Relaxed crystal structures

Ag2In2TeSe3 (C2), relaxed in HSE06+D3:
{"group": "C2", "cell": {"a": 13.34, "b": 6.112, "c": 6.201, "beta": 116.87}, "sites": [["Ag", "4c", 0.1334, 0, 0.8701], ["In", "4c", 0.127, 0.5211, 0.3847], ["Te", "2a", 0, 0.256, 0], ["Se", "2b", 0, 0.7614, 0.5], ["Se", "4c", 0.2501, 0.2665, 0.7392]]}

InAl2P3 (Cc), relaxed in HSE06+D3:
{"group": "Cc", "cell": {"a": 6.788, "b": 11.774, "c": 6.783, "beta": 109.29}, "sites": [["In", "4a", 0, 0.0865, 0], ["Al", "4a", 0.0005, 0.4173, 1.0004], ["Al", "4a", 0.0006, 0.2536, 0.5009], ["P", "4a", 0.1071, 0.4178, 0.3675], ["P", "4a", 0.1333, 0.2609, 0.8692], ["P", "4a", 0.137, 0.0929, 0.3907]]}

Cu2InBSe4 (I-4), relaxed in HSE06+D3:
{"group": "I-4", "cell": {"a": 5.467, "c": 10.658}, "sites": [["Cu", "2a", 0, 0, 0], ["Cu", "2c", 0, 0.5, 0.25], ["In", "2b", 0, 0, 0.5], ["B", "2d", 0, 0.5, 0.75], ["Se", "8g", 0.2059, 0.2645, 0.8578]]}

CuZn2InSe4 (I-42m), relaxed in HSE06+D3:
{"group": "I-42m", "cell": {"a": 5.678, "c": 11.39}, "sites": [["Cu", "2a", 0, 0, 0], ["Zn", "4d", 0, 0.5, 0.25], ["In", "2b", 0, 0, 0.5], ["Se", "8i", 0.2373, 0.2373, 0.1284]]}

CdIn4Sb4Se (R3m), relaxed in HSE06+D3:
{"group": "R3m", "cell": {"a": 4.518, "c": 54.948}, "sites": [["Cd", "3a", 0, 0, 0], ["In", "3a", 0, 0, 0.1983], ["In", "3a", 0, 0, 0.3958], ["In", "3a", 0, 0, 0.5996], ["In", "3a", 0, 0, 0.7969], ["Sb", "3a", 0, 0, 0.1473], ["Sb", "3a", 0, 0, 0.5487], ["Sb", "3a", 0, 0, 0.746], ["Sb", "3a", 0, 0, 0.95], ["Se", "3a", 0, 0, 0.3484]]}

CdIn4Sb4Se (Cm), relaxed in HSE06+D3:
{"group": "Cm", "cell": {"a": 14.923, "b": 4.538, "c": 10.998, "beta": 119.93}, "sites": [["Cd", "2a", 0, 0, 0], ["In", "2a", 0.8054, 0, 0.2164], ["In", "2a", 0.5991, 0, 0.4064], ["In", "2a", 0.4083, 0, 0.6199], ["In", "2a", 0.2133, 0, 0.8195], ["Se", "2a", 0.4043, 0, 0.8587], ["Sb", "2a", 0.2038, 0, 0.0637], ["Sb", "2a", 0.0022, 0, 0.2527], ["Sb", "2a", 0.8053, 0, 0.4708], ["Sb", "2a", 0.6108, 0, 0.6677]]}

CdInPS (R3m), relaxed in HSE06+D3:
{"group": "R3m", "cell": {"a": 4.111, "c": 20.205}, "sites": [["Cd", "3a", 0, 0, 0], ["In", "3a", 0, 0, 0.4968], ["P", "3a", 0, 0, 0.1244], ["S", "3a", 0, 0, 0.6208]]}

InP (F-43m), relaxed in HSE06+D3:
{"group": "F-43m", "cell": {"a": 5.83}, "sites": [["In", "4a", 0, 0, 0], ["P", "4c", 0.25, 0.25, 0.25]]}
